Relaxed crystal structures

Fe7InN2 (Fm-3m), relaxed in r2SCAN:
{"group": "Fm-3m", "cell": {"a": 7.697}, "sites": [["Fe", "4a", 0, 0, 0], ["Fe", "24d", 0, 0.25, 0.25], ["In", "4b", 0.5, 0.5, 0.5], ["N", "8c", 0.25, 0.25, 0.25]]}

Fe7CoN (I-4m2), relaxed in r2SCAN:
{"group": "I-4m2", "cell": {"a": 5.712, "c": 6.167}, "sites": [["Fe", "4e", 0, 0, 0.2967], ["Fe", "8g", 0.2425, 0.2425, 0], ["Fe", "2c", 0, 0.5, 0.25], ["Co", "2d", 0, 0.5, 0.75], ["N", "2a", 0, 0, 0]]}

MnFe7N (I-4m2), relaxed in r2SCAN:
{"group": "I-4m2", "cell": {"a": 5.75, "c": 6.248}, "sites": [["Fe", "4e", 0, 0, 0.2998], ["Fe", "8g", 0.2399, 0.2399, 0], ["Fe", "2c", 0, 0.5, 0.25], ["Mn", "2d", 0, 0.5, 0.75], ["N", "2a", 0, 0, 0]]}

Fe6N (C2/m), relaxed in r2SCAN:
{"group": "C2/m", "cell": {"a": 4.279, "b": 8.397, "c": 4.333, "beta": 95.77}, "sites": [["Fe", "4i", 0.2975, 0, 0.7172], ["Fe", "8j", 0.228, 0.1678, 0.2504], ["N", "2a", 0, 0, 0]]}
